Relaxed structures from a DFT study of an O vacancy holding one H in amorphous In-Ga oxide (In:Ga = 1:5)

They can include metastable forms and reference structures, such as a clean host or a free molecule. Learned potentials proposed many of the starting structures, and made any amorphous part.

A periodic cell (Ga60HIn12O107, charge -1), relaxed in r2SCAN:
180
Lattice="12.9808 0 0 0 12.9808 0 0 0 12.9808" pbc="T T T"
O 6.622 9.991 0.121
Ga 1.03 10.501 0.058
O 12.709 11.836 0.098
O 10.492 8.31 0.339
O 11.974 4.625 0.639
Ga 0.734 7.411 0.604
O 8.318 0.659 0.663
O 2.554 7.383 0.746
O 4.529 2.113 0.76
O 0.114 1.801 0.92
O 1.998 3.567 0.948
O 9.215 10.81 1.143
O 7.66 3.804 1.163
Ga 6.027 6.199 1.183
Ga 12.564 0.088 1.436
Ga 3.864 3.74 1.421
In 10.813 6.41 1.385
In 10.906 2.855 1.521
O 5.314 7.881 1.456
Ga 5.095 0.391 1.74
O 10.838 0.643 1.748
Ga 7.709 2.043 1.724
Ga 10.281 9.441 1.794
Ga 5.943 9.757 1.827
O 1.549 10.377 1.774
Ga 9.366 12.537 1.796
O 7.596 6.3 2.15
O 12.805 6.952 2.089
O 4.764 5.258 2.191
Ga 3.577 8.038 2.161
O 6.003 11.737 2.249
Ga 0.797 3.315 2.413
O 10.072 4.765 2.411
O 4.119 9.836 2.353
O 6.331 1.429 2.748
O 3.497 12.927 2.65
Ga 2.924 11.148 2.823
Ga 8.189 4.656 2.921
O 11.168 10.592 2.893
O 9.004 2.527 3.009
O 10.018 7.921 2.95
O 0.326 12.543 2.983
O 12.041 3.022 3.252
O 3.606 3.183 3.285
O 7.157 9.601 3.299
O 1.232 4.869 3.41
O 8.686 12.252 3.507
O 1.352 2.011 3.614
In 0.153 10.477 3.606
Ga 0.902 6.856 3.725
O 2.669 7.522 3.675
In 7.929 7.635 3.727
Ga 7.018 11.48 3.739
Ga 3.047 1.371 3.867
O 6.625 4.02 3.907
Ga 5.273 5.302 3.989
O 12.854 8.46 4.237
In 11.027 4.566 4.326
In 12.68 0.961 4.418
O 8.793 5.711 4.414
O 5.988 6.944 4.448
O 2.112 10.526 4.368
Ga 6.243 2.299 4.484
Ga 2.536 4.178 4.556
Ga 11.098 8.064 4.552
Ga 9.325 1.891 4.721
In 10.232 11.54 4.804
O 10.664 0.716 4.888
O 4.67 1.459 4.957
O 2.671 0.039 5.241
O 3.882 5.312 5.204
O 11.364 6.369 5.3
O 10.077 9.391 5.299
O 12.278 11.594 5.307
O 6.232 12.148 5.293
O 7.687 1.582 5.436
O 1.203 6.249 5.532
O 9.692 3.544 5.636
Ga 4.465 12.607 5.736
In 3.017 7.224 5.95
O 2.448 2.979 6.008
O 8.085 7.725 5.997
O 12.218 3.93 6.147
Ga 6.245 7.338 6.243
Ga 2.337 10.487 6.199
O 0.315 1.188 6.371
In 8.793 5.702 6.445
O 5.917 3.102 6.513
Ga 8.657 9.464 6.536
O 4.074 10.912 6.503
O 8.905 11.405 6.489
Ga 12.876 5.626 6.629
Ga 4.133 2.581 6.705
O 1.685 8.83 6.713
O 4.727 8.148 6.765
O 6.833 9.896 6.778
Ga 1.962 0.474 6.934
Ga 7.098 11.78 6.97
Ga 12.554 11.632 7.103
O 6.781 5.793 7.172
O 4.038 0.738 7.348
Ga 7.506 2.072 7.265
Ga 0.584 2.793 7.313
Ga 10.654 3.383 7.291
O 1.401 11.697 7.311
O 9.411 1.983 7.679
O 12.037 9.926 7.719
Ga 0.216 8.537 7.804
Ga 5.177 9.722 7.835
O 0.967 4.515 7.914
O 12.316 6.869 7.908
O 7.022 0.446 7.968
O 10.133 5.131 7.955
O 4.064 3.861 8.142
Ga 5.85 4.473 8.056
O 2.8 6.629 8.077
O 9.241 9.096 8.276
O 11.408 12.462 8.254
O 11.972 2.607 8.388
O 1.737 1.613 8.474
O 5.722 11.439 8.485
Ga 2.588 4.891 8.63
O 7.148 3.273 8.691
Ga 10.141 0.717 8.794
In 10.392 10.682 8.935
Ga 4.574 12.813 8.871
O 3.509 9.539 8.955
Ga 11.187 6.111 9.24
O 6.23 8.742 9.246
Ga 2.719 7.923 9.341
O 9.028 12.287 9.348
Ga 8.006 8.57 9.523
O 0.904 8.464 9.556
O 2.953 12.338 9.642
O 5.612 5.33 9.817
Ga 7.244 12.91 9.827
Ga 1.716 0.679 10.083
O 8.551 6.871 10.141
Ga 11.954 2.731 10.211
O 5.388 0.528 10.324
O 10.497 1.653 10.387
O 11.572 4.709 10.397
Ga 3.034 10.64 10.378
Ga 7.013 2.944 10.473
O 2.7 4.852 10.464
O 11.295 7.518 10.538
O 11.672 10.48 10.625
O 0.003 0.53 10.674
O 7.867 1.399 10.889
Ga 6.956 6.156 10.856
Ga 12.631 8.888 10.857
Ga 4.414 4.456 10.967
O 3.405 7.538 10.999
O 8.963 9.215 11.035
O 7.136 11.612 11.118
O 5.303 2.902 11.18
O 7.751 4.439 11.226
In 5.433 8.34 11.283
O 1.52 10.726 11.33
O 0.335 3.182 11.387
Ga 11.971 12.168 11.396
O 4.44 10.221 11.482
O 2.621 1.45 11.592
Ga 9.747 7.589 11.653
Ga 9.402 1.192 11.925
Ga 4.527 1.356 11.932
Ga 12.622 4.83 11.946
O 10.193 12.476 11.972
O 0.832 6.223 12.123
Ga 2.722 6.209 12.095
In 8.708 10.879 12.167
Ga 5.697 11.323 12.202
Ga 1.389 2.343 12.659
O 9.847 2.841 12.716
Ga 8.757 4.359 12.729
O 4.006 5.011 12.701
O 9.554 6.002 12.682
O 0.142 8.882 12.654
H 6.461 5.729 12.764
O 4.926 12.783 12.936

A periodic cell (Ga60HIn12O107, charge -1), relaxed in HSE06:
180
Lattice="12.9808 0 0 0 12.9808 0 0 0 12.9808" pbc="T T T"
Ga 1.02 10.499 0.057
O 12.704 11.835 0.096
O 6.628 10.015 0.151
O 10.507 8.294 0.35
O 11.931 4.644 0.604
Ga 0.73 7.409 0.601
O 8.321 0.661 0.671
O 2.549 7.396 0.74
O 4.522 2.107 0.758
O 0.108 1.796 0.911
O 1.991 3.553 0.956
O 9.246 10.815 1.127
O 7.665 3.804 1.179
Ga 6.024 6.205 1.198
Ga 12.554 0.092 1.428
Ga 3.86 3.73 1.422
In 10.807 6.404 1.386
In 10.918 2.867 1.514
O 5.309 7.881 1.484
Ga 5.092 0.388 1.745
O 10.831 0.652 1.732
Ga 7.721 2.046 1.73
Ga 10.28 9.434 1.794
Ga 5.935 9.758 1.841
O 1.538 10.399 1.77
Ga 9.368 12.537 1.797
O 12.809 6.929 2.081
O 4.772 5.239 2.193
O 7.584 6.293 2.176
Ga 3.567 8.047 2.157
O 4.105 9.842 2.34
O 5.987 11.736 2.277
Ga 0.82 3.307 2.439
O 10.075 4.769 2.423
O 6.332 1.434 2.739
O 3.494 12.929 2.654
Ga 2.918 11.153 2.816
Ga 8.192 4.653 2.933
O 11.162 10.568 2.909
O 9.005 2.531 3.017
O 10.002 7.922 2.95
O 0.286 12.542 2.983
O 12.049 3.04 3.236
O 3.592 3.171 3.28
O 7.15 9.593 3.308
O 1.246 4.862 3.428
O 8.69 12.223 3.501
O 1.345 1.981 3.611
In 0.147 10.486 3.603
Ga 0.9 6.861 3.724
O 2.664 7.528 3.669
In 7.928 7.631 3.737
Ga 7.017 11.471 3.749
Ga 3.048 1.37 3.879
O 6.627 4.015 3.919
Ga 5.284 5.304 3.986
O 12.851 8.47 4.204
In 11.029 4.562 4.326
In 12.672 0.954 4.417
O 8.796 5.711 4.429
O 2.1 10.548 4.362
Ga 6.255 2.286 4.479
O 6.005 6.935 4.461
Ga 11.101 8.066 4.534
Ga 2.56 4.182 4.558
Ga 9.332 1.891 4.723
In 10.229 11.525 4.803
O 10.662 0.706 4.864
O 4.682 1.457 4.957
O 3.889 5.329 5.191
O 11.409 6.367 5.248
O 2.688 0.044 5.252
O 10.079 9.374 5.309
O 12.264 11.585 5.31
O 6.235 12.141 5.303
O 7.696 1.586 5.44
O 1.209 6.271 5.53
O 9.705 3.539 5.627
Ga 4.473 12.608 5.75
In 3.015 7.23 5.95
O 2.475 2.969 5.989
O 8.084 7.716 6.016
O 12.212 3.941 6.153
Ga 2.335 10.496 6.189
Ga 6.245 7.335 6.251
O 0.322 1.206 6.356
In 8.766 5.694 6.448
O 5.929 3.086 6.529
Ga 8.661 9.456 6.546
O 4.071 10.908 6.495
O 8.903 11.392 6.48
Ga 12.885 5.629 6.611
Ga 4.145 2.572 6.704
O 1.683 8.841 6.71
O 4.725 8.145 6.759
O 6.837 9.889 6.779
Ga 1.959 0.482 6.927
Ga 7.101 11.769 6.972
Ga 12.553 11.629 7.098
O 6.774 5.782 7.172
Ga 7.509 2.06 7.273
Ga 0.575 2.793 7.318
Ga 10.652 3.397 7.285
O 1.396 11.707 7.293
O 4.049 0.738 7.355
O 9.416 1.995 7.685
O 12.042 9.931 7.725
Ga 0.216 8.54 7.798
Ga 5.176 9.721 7.827
O 0.988 4.513 7.886
O 10.126 5.148 7.938
O 12.317 6.87 7.892
O 7.041 0.432 7.977
O 4.067 3.869 8.124
Ga 5.854 4.457 8.06
O 2.794 6.637 8.074
O 11.402 12.471 8.232
O 9.234 9.13 8.298
O 11.968 2.627 8.388
O 1.73 1.603 8.468
O 5.717 11.438 8.467
Ga 2.597 4.896 8.619
O 7.146 3.261 8.702
Ga 10.149 0.73 8.798
In 10.401 10.705 8.924
Ga 4.583 12.812 8.875
O 3.511 9.535 8.964
Ga 11.187 6.124 9.224
O 6.238 8.744 9.239
Ga 2.706 7.928 9.335
O 9.044 12.299 9.354
Ga 8.01 8.578 9.541
O 0.891 8.459 9.551
O 2.965 12.338 9.651
O 5.615 5.314 9.82
Ga 7.258 12.918 9.838
Ga 1.717 0.671 10.08
O 8.546 6.875 10.14
Ga 11.938 2.765 10.205
O 5.398 0.526 10.325
O 10.51 1.661 10.393
O 11.583 4.728 10.381
O 2.708 4.856 10.449
Ga 3.05 10.641 10.386
Ga 7.002 2.944 10.483
O 11.283 7.52 10.533
O 11.667 10.482 10.616
O 0.013 0.499 10.668
Ga 6.956 6.153 10.844
O 7.876 1.409 10.892
Ga 12.622 8.889 10.852
Ga 4.41 4.453 10.97
O 3.401 7.535 10.986
O 8.938 9.2 11.074
O 7.146 11.619 11.127
O 5.289 2.894 11.175
O 7.73 4.439 11.246
In 5.421 8.328 11.245
O 1.544 10.708 11.342
O 0.319 3.182 11.39
Ga 11.966 12.164 11.399
O 4.467 10.216 11.469
O 2.612 1.451 11.592
Ga 9.744 7.585 11.665
Ga 9.405 1.197 11.931
Ga 4.519 1.351 11.937
Ga 12.625 4.838 11.937
O 10.188 12.479 11.964
O 0.841 6.216 12.13
Ga 2.725 6.217 12.094
In 8.71 10.883 12.17
Ga 5.707 11.32 12.21
O 0.143 8.877 12.644
Ga 1.378 2.342 12.658
O 9.832 2.844 12.732
Ga 8.745 4.364 12.742
O 3.992 5.009 12.696
O 9.519 6.015 12.699
H 6.449 5.727 12.778
O 4.935 12.783 12.938

A periodic cell (Ga60HIn12O107, charge +1), relaxed in r2SCAN:
180
Lattice="12.9808 0 0 0 12.9808 0 0 0 12.9808" pbc="T T T"
O 6.788 10.278 0.086
Ga 1.064 10.489 0.103
O 4.768 5.054 0.211
O 12.699 11.78 0.231
O 5.692 7.938 0.456
O 8.453 0.622 0.64
O 2.106 3.846 0.637
O 10.679 8.268 0.612
Ga 0.58 7.365 0.713
O 4.281 1.972 0.797
O 0.616 1.671 0.923
O 2.43 7.064 0.865
O 7.806 3.778 0.997
O 12.324 4.121 1.032
Ga 5.953 6.26 1.14
O 9.341 10.834 1.109
Ga 12.712 0.166 1.425
Ga 3.832 3.652 1.353
Ga 7.671 2 1.575
Ga 5.943 9.658 1.609
Ga 4.965 0.294 1.698
In 10.764 2.798 1.736
In 10.662 6.481 1.796
O 1.47 10.255 1.843
Ga 9.445 12.522 1.829
O 10.968 0.6 1.865
O 7.607 6.242 1.939
Ga 10.243 9.483 1.929
Ga 0.734 3.398 2.098
O 12.702 6.935 2.239
O 4.13 9.372 2.181
O 5.718 11.572 2.293
Ga 3.441 7.621 2.356
O 3.337 12.588 2.455
O 6.286 1.338 2.591
O 4.873 6.524 2.592
O 10.173 4.7 2.661
Ga 3.034 10.735 2.749
Ga 8.143 4.578 2.858
O 8.891 2.477 2.961
O 11.157 10.665 2.984
O 3.788 4.15 3.083
O 9.804 8.036 3.112
O 0.517 12.787 3.088
O 7.015 9.458 3.18
O 1.867 2.422 3.308
O 12.13 2.651 3.363
O 8.575 12.114 3.433
Ga 2.202 0.665 3.459
O 6.393 4.019 3.575
O 0.837 4.818 3.612
In 0.129 10.451 3.644
Ga 6.906 11.355 3.66
In 7.625 7.485 3.802
O 2.45 7.468 3.873
Ga 0.708 6.87 3.965
Ga 5.045 5.331 4.072
Ga 6.134 2.322 4.253
O 2.098 10.421 4.326
Ga 2.422 3.953 4.44
In 11.677 4.466 4.37
O 8.367 5.593 4.376
O 12.708 8.491 4.371
In 12.307 0.862 4.521
Ga 9.225 2.013 4.743
Ga 10.941 8.127 4.679
In 10.062 11.479 4.845
O 4.59 1.633 4.905
O 5.925 6.798 4.917
O 10.336 0.616 4.986
O 2.587 12.961 5.125
O 11.074 6.353 5.179
O 6.108 12.099 5.218
O 12.192 11.658 5.262
O 7.545 1.798 5.392
O 3.681 5.149 5.371
O 9.998 3.555 5.46
O 10.097 9.485 5.531
Ga 4.396 12.762 5.547
O 0.983 6.314 5.8
O 8.256 7.635 6.004
O 2.295 2.963 6.096
In 2.931 7.012 6.114
In 9.225 5.777 6.179
Ga 2.264 10.376 6.157
O 0.29 1.183 6.271
O 12.401 4.004 6.347
O 3.994 10.883 6.333
O 8.466 11.253 6.308
Ga 4.058 2.649 6.618
O 5.829 3.301 6.606
Ga 6.295 7.387 6.632
Ga 8.542 9.382 6.644
Ga 1.924 0.431 6.853
O 1.681 8.773 6.855
Ga 6.947 11.984 6.93
O 4.512 7.962 7.009
O 6.663 9.208 7.11
Ga 12.525 11.564 7.069
O 3.985 0.716 7.226
Ga 10.67 3.378 7.239
Ga 0.116 5.535 7.183
O 1.372 11.651 7.211
Ga 7.407 2.23 7.253
Ga 0.636 2.731 7.339
O 9.33 2.057 7.578
Ga 4.892 9.751 7.56
O 6.81 5.948 7.801
O 12.008 9.917 7.768
O 6.883 0.581 7.947
O 10.135 5.041 7.882
Ga 0.163 8.512 7.896
Ga 5.701 4.449 8.14
O 12.203 6.867 8.103
O 5.694 11.385 8.237
O 11.421 12.492 8.17
O 11.91 2.469 8.339
O 3.975 3.741 8.317
O 1.687 1.481 8.418
O 0.964 4.322 8.384
O 2.611 6.446 8.356
O 9.146 9.409 8.385
Ga 10.254 0.862 8.686
O 7.093 3.322 8.789
Ga 4.639 12.854 8.753
Ga 2.621 4.737 9.046
O 3.65 9.445 9.112
In 10.459 10.812 9.095
O 9.064 12.473 9.196
Ga 10.837 6.165 9.361
Ga 2.699 7.889 9.433
O 3.03 12.297 9.532
O 9.025 6.798 9.579
O 0.936 8.533 9.633
Ga 7.357 0.073 9.792
Ga 7.325 6.034 9.752
Ga 8.36 8.565 9.76
Ga 1.751 0.589 10.039
O 5.594 5.35 9.99
Ga 11.899 2.917 10.138
O 6.711 7.867 10.157
O 5.423 0.527 10.254
O 10.524 1.722 10.331
O 11.36 4.717 10.442
Ga 3.078 10.68 10.403
Ga 7.147 3.024 10.575
O 11.866 10.515 10.639
O 11.301 7.518 10.749
O 0.101 0.506 10.759
Ga 12.61 8.82 10.918
O 7.22 11.563 10.869
O 7.919 1.437 10.982
O 2.931 4.718 10.958
O 7.94 4.614 11.135
O 9.327 9.356 11.098
O 3.331 7.418 11.15
O 2.699 1.549 11.398
O 5.496 2.908 11.42
O 0.183 3.286 11.428
Ga 4.748 4.556 11.382
In 5.213 8.349 11.495
O 4.5 10.286 11.515
O 1.694 10.963 11.488
Ga 12.095 12.157 11.473
Ga 9.551 1.214 11.877
Ga 4.539 1.36 11.861
O 10.277 12.483 11.898
Ga 9.889 7.656 12.002
Ga 5.813 11.441 12.026
Ga 12.197 4.789 12.221
Ga 2.434 6.073 12.197
H 8.427 7.162 12.249
In 8.72 10.981 12.171
O 0.551 6.137 12.261
Ga 1.463 2.461 12.457
Ga 9.01 4.383 12.613
O 10.038 2.81 12.732
O 0.293 8.854 12.653
O 10.403 5.625 12.806
O 5.084 12.854 12.855

A periodic cell (Ga60HIn12O107, charge +1), relaxed in HSE06:
180
Lattice="12.9808 0 0 0 12.9808 0 0 0 12.9808" pbc="T T T"
O 6.782 10.28 0.1
Ga 1.048 10.474 0.102
O 4.783 5.031 0.228
O 12.704 11.78 0.22
O 5.678 7.936 0.457
O 10.66 8.251 0.629
O 8.448 0.629 0.653
O 2.103 3.802 0.661
Ga 0.569 7.357 0.709
O 4.295 1.965 0.795
O 2.425 7.087 0.838
O 0.617 1.644 0.924
O 7.826 3.783 1.016
O 12.332 4.086 1.032
O 9.354 10.838 1.104
Ga 5.933 6.263 1.152
Ga 12.702 0.154 1.428
Ga 3.83 3.638 1.357
Ga 7.679 2.007 1.589
Ga 5.934 9.665 1.619
Ga 4.965 0.294 1.698
In 10.764 2.795 1.742
In 10.662 6.476 1.81
O 1.455 10.268 1.843
Ga 9.436 12.524 1.831
O 10.962 0.595 1.859
Ga 10.232 9.48 1.932
O 7.578 6.246 1.96
Ga 0.739 3.375 2.101
O 12.699 6.913 2.231
O 4.116 9.38 2.177
Ga 3.426 7.63 2.345
O 5.716 11.576 2.303
O 3.336 12.587 2.46
O 6.284 1.348 2.59
O 4.839 6.518 2.592
O 10.182 4.698 2.662
Ga 3.018 10.739 2.745
Ga 8.142 4.586 2.862
O 8.901 2.475 2.968
O 11.153 10.644 2.994
O 3.804 4.117 3.09
O 9.794 8.036 3.112
O 0.503 12.791 3.095
O 6.997 9.451 3.187
O 1.863 2.413 3.315
O 12.124 2.639 3.365
O 8.576 12.081 3.431
Ga 2.192 0.656 3.459
O 6.404 4.022 3.596
O 0.835 4.808 3.62
In 0.12 10.449 3.647
Ga 6.901 11.347 3.666
In 7.622 7.481 3.808
O 2.429 7.481 3.854
Ga 0.698 6.867 3.96
Ga 5.042 5.329 4.069
Ga 6.144 2.322 4.256
O 12.698 8.492 4.343
O 2.082 10.441 4.324
Ga 2.428 3.948 4.435
In 11.693 4.451 4.367
O 8.388 5.602 4.372
In 12.294 0.857 4.524
Ga 9.233 2.015 4.748
Ga 10.939 8.135 4.664
In 10.055 11.466 4.846
O 4.616 1.63 4.928
O 5.942 6.785 4.911
O 10.328 0.603 4.968
O 11.093 6.355 5.143
O 2.601 12.977 5.125
O 6.112 12.095 5.223
O 3.664 5.175 5.346
O 12.179 11.655 5.259
O 7.556 1.818 5.401
O 10.023 3.547 5.457
O 10.092 9.477 5.538
Ga 4.403 12.767 5.559
O 0.978 6.336 5.799
O 8.26 7.626 6.014
O 2.316 2.967 6.096
In 2.921 7.022 6.097
In 9.268 5.796 6.151
Ga 2.262 10.387 6.153
O 0.296 1.205 6.25
O 12.41 4.018 6.346
O 3.99 10.89 6.321
O 8.464 11.237 6.312
Ga 4.069 2.639 6.63
O 5.83 3.294 6.63
Ga 6.285 7.379 6.63
Ga 8.54 9.37 6.661
Ga 1.92 0.444 6.838
O 1.667 8.79 6.848
Ga 6.955 11.989 6.929
O 4.499 7.982 6.958
O 6.661 9.189 7.12
Ga 12.524 11.57 7.06
O 3.99 0.715 7.236
Ga 10.676 3.389 7.238
Ga 0.123 5.545 7.179
O 1.366 11.667 7.192
Ga 7.411 2.232 7.263
Ga 0.644 2.745 7.334
Ga 4.892 9.756 7.539
O 9.339 2.069 7.584
O 6.765 5.964 7.826
O 12.009 9.929 7.766
O 10.143 5.057 7.859
Ga 0.155 8.519 7.891
O 6.906 0.577 7.951
O 12.202 6.871 8.096
O 11.41 12.501 8.144
Ga 5.703 4.444 8.155
O 5.694 11.389 8.219
O 11.919 2.494 8.338
O 3.976 3.756 8.32
O 2.622 6.466 8.35
O 1.682 1.482 8.406
O 0.983 4.338 8.369
O 9.136 9.425 8.407
Ga 10.253 0.87 8.688
O 7.099 3.325 8.797
Ga 4.644 12.847 8.758
Ga 2.632 4.761 9.04
O 3.635 9.469 9.079
In 10.462 10.83 9.067
O 9.076 12.479 9.204
Ga 10.836 6.167 9.359
Ga 2.694 7.919 9.407
O 3.035 12.305 9.546
O 9.021 6.789 9.566
O 0.921 8.526 9.626
Ga 7.366 0.079 9.801
Ga 7.318 6.037 9.762
Ga 8.373 8.552 9.776
Ga 1.754 0.6 10.03
O 5.608 5.33 10.022
Ga 11.894 2.933 10.134
O 6.722 7.862 10.185
O 5.432 0.518 10.254
O 10.543 1.718 10.331
O 11.37 4.726 10.442
Ga 3.093 10.683 10.399
Ga 7.142 3.033 10.582
O 11.838 10.515 10.629
O 11.292 7.522 10.746
O 0.116 0.47 10.752
Ga 12.598 8.827 10.912
O 7.24 11.587 10.898
O 7.931 1.451 10.972
O 2.938 4.762 10.957
O 7.951 4.606 11.146
O 3.336 7.462 11.124
O 9.299 9.325 11.142
O 2.694 1.554 11.398
O 5.486 2.898 11.413
O 0.175 3.273 11.434
Ga 4.743 4.548 11.403
In 5.226 8.354 11.504
O 4.541 10.287 11.466
O 1.71 10.894 11.491
Ga 12.083 12.153 11.472
Ga 9.553 1.217 11.874
Ga 4.534 1.352 11.864
O 10.272 12.487 11.902
Ga 9.894 7.643 12.015
Ga 5.824 11.444 12.033
Ga 2.426 6.14 12.149
Ga 12.202 4.777 12.233
H 8.443 7.093 12.241
In 8.729 10.974 12.176
O 0.552 6.13 12.263
Ga 1.452 2.446 12.466
Ga 9.019 4.381 12.621
O 10.032 2.801 12.745
O 0.261 8.846 12.656
O 10.424 5.606 12.826
O 5.064 12.841 12.856

A periodic cell (Ga60HIn12O107, charge +1), relaxed in r2SCAN:
180
Lattice="12.9808 0 0 0 12.9808 0 0 0 12.9808" pbc="T T T"
Ga 1.115 10.516 0.049
O 6.216 9.632 0.175
O 12.885 11.915 0.163
O 4.662 4.907 0.446
O 10.669 8.295 0.505
O 8.588 0.664 0.608
O 2.085 3.866 0.715
Ga 0.593 7.41 0.676
O 0.508 1.779 0.928
O 4.27 1.96 0.929
O 2.432 7.083 0.866
O 9.161 10.798 0.922
O 7.867 3.715 0.968
O 12.29 4.244 1.043
Ga 6.029 6.087 0.973
Ga 12.796 0.19 1.477
Ga 3.777 3.626 1.515
Ga 7.723 1.957 1.587
In 10.693 6.46 1.7
Ga 4.946 0.294 1.828
In 10.805 2.779 1.766
O 5.212 7.523 1.775
Ga 10.119 9.478 1.804
O 1.308 10.246 1.832
Ga 9.527 12.44 1.757
O 7.61 6.155 1.871
Ga 5.71 9.558 1.949
O 11.026 0.567 1.952
Ga 0.695 3.466 2.114
O 12.692 6.993 2.182
Ga 3.451 7.681 2.33
O 3.894 9.518 2.332
O 5.746 11.534 2.285
O 3.224 12.602 2.388
O 6.431 1.209 2.595
O 10.155 4.724 2.666
Ga 8.123 4.509 2.844
O 11.033 10.717 2.816
Ga 2.78 10.857 2.796
O 8.926 2.494 2.984
O 9.738 7.99 2.976
O 3.758 4.464 3.145
O 0.608 12.882 3.135
O 1.964 2.565 3.274
O 6.962 9.464 3.345
O 12.15 2.736 3.397
O 6.38 3.851 3.401
O 8.586 12.098 3.358
Ga 2.472 0.845 3.597
O 0.746 4.911 3.64
In 7.574 7.426 3.634
In 12.942 10.432 3.594
Ga 6.908 11.412 3.686
O 2.461 7.436 3.827
Ga 0.683 6.909 3.92
O 4.476 1.122 4.227
Ga 6.016 2.207 4.271
O 12.589 8.468 4.321
In 11.536 4.518 4.417
O 8.237 5.553 4.366
O 1.894 10.449 4.364
In 12.3 0.879 4.474
Ga 2.329 4.136 4.456
Ga 5.102 4.905 4.457
O 5.698 6.681 4.539
Ga 10.825 8.056 4.597
Ga 9.176 2.024 4.759
In 9.995 11.534 4.832
O 10.323 0.661 4.971
O 12.107 11.637 5.224
O 10.846 6.353 5.257
O 9.951 9.457 5.317
O 6.197 12.088 5.298
O 2.522 12.96 5.257
O 7.498 1.819 5.502
O 3.493 5.245 5.526
O 9.91 3.543 5.569
Ga 4.419 12.721 5.56
O 5.307 3.359 5.714
O 0.891 6.462 5.809
O 7.96 7.696 5.886
O 2.188 2.954 6.011
In 2.886 7.137 6.105
Ga 2.199 10.459 6.16
O 0.14 1.216 6.314
O 12.371 4.054 6.348
In 8.952 5.71 6.251
Ga 6.163 7.223 6.266
O 3.95 10.93 6.29
Ga 8.506 9.407 6.51
O 8.7 11.345 6.492
Ga 3.874 2.778 6.708
Ga 1.724 0.419 6.845
O 4.649 8.076 6.82
O 1.688 8.821 6.841
O 6.7 9.749 7.008
Ga 12.427 11.507 7.024
Ga 6.949 11.675 7.025
O 4.321 0.927 7.118
Ga 0.114 5.562 7.167
O 6.788 5.703 7.155
Ga 7.667 1.873 7.349
Ga 0.651 2.808 7.311
Ga 10.693 3.373 7.315
O 1.26 11.647 7.274
Ga 4.868 9.83 7.557
O 9.488 1.906 7.699
O 11.977 9.824 7.675
O 10.042 5.022 7.92
Ga 0.165 8.448 7.855
O 7.134 0.299 8.093
Ga 5.841 4.536 8.15
O 12.181 6.83 8.128
O 4.104 3.853 8.235
O 9.233 9.118 8.188
O 11.341 12.361 8.197
O 1.835 1.57 8.321
O 1.134 4.418 8.297
O 12.035 2.594 8.383
O 2.789 6.585 8.373
O 5.53 11.443 8.374
O 6.934 3.076 8.56
Ga 4.689 0.053 8.736
Ga 10.227 0.664 8.869
Ga 2.755 4.877 9.031
O 3.557 9.534 8.987
In 10.453 10.58 9.017
Ga 10.785 6.111 9.374
Ga 2.702 7.993 9.503
O 3.064 12.443 9.463
O 0.906 8.527 9.598
Ga 8.305 8.489 9.584
O 9.144 12.242 9.631
O 8.952 6.719 9.765
O 5.839 5.212 9.879
Ga 1.848 0.739 10.009
O 6.638 7.976 10.037
Ga 7.297 12.941 9.997
Ga 11.971 2.884 10.183
O 5.472 0.677 10.271
Ga 3.145 10.807 10.306
O 10.589 1.696 10.353
Ga 7.072 2.979 10.45
O 11.39 4.696 10.459
O 0.156 0.593 10.592
Ga 7.315 6.161 10.569
O 11.302 7.529 10.698
O 11.835 10.543 10.665
O 7.998 1.468 10.911
O 3.12 4.873 10.937
Ga 12.607 8.832 10.896
O 9.315 9.36 10.879
O 8.041 4.445 11.124
O 3.334 7.578 11.218
O 4.566 10.358 11.343
O 7.214 11.603 11.284
O 0.271 3.328 11.433
O 1.733 10.976 11.409
Ga 12.265 12.221 11.405
O 2.751 1.606 11.452
O 5.527 3.004 11.485
Ga 4.936 4.763 11.52
In 5.293 8.405 11.61
Ga 9.598 1.266 11.92
Ga 9.869 7.665 11.907
In 9.124 11.134 11.854
Ga 4.604 1.414 11.973
O 6.085 6.423 12.094
O 10.536 12.633 12.063
Ga 12.236 4.811 12.205
O 0.584 6.173 12.22
Ga 2.469 6.15 12.174
H 8.376 7.289 12.239
Ga 5.78 11.279 12.356
Ga 1.503 2.5 12.523
Ga 9.073 4.304 12.623
O 0.324 8.888 12.603
O 10.195 2.828 12.737
O 10.349 5.67 12.735
O 5.118 12.854 12.949
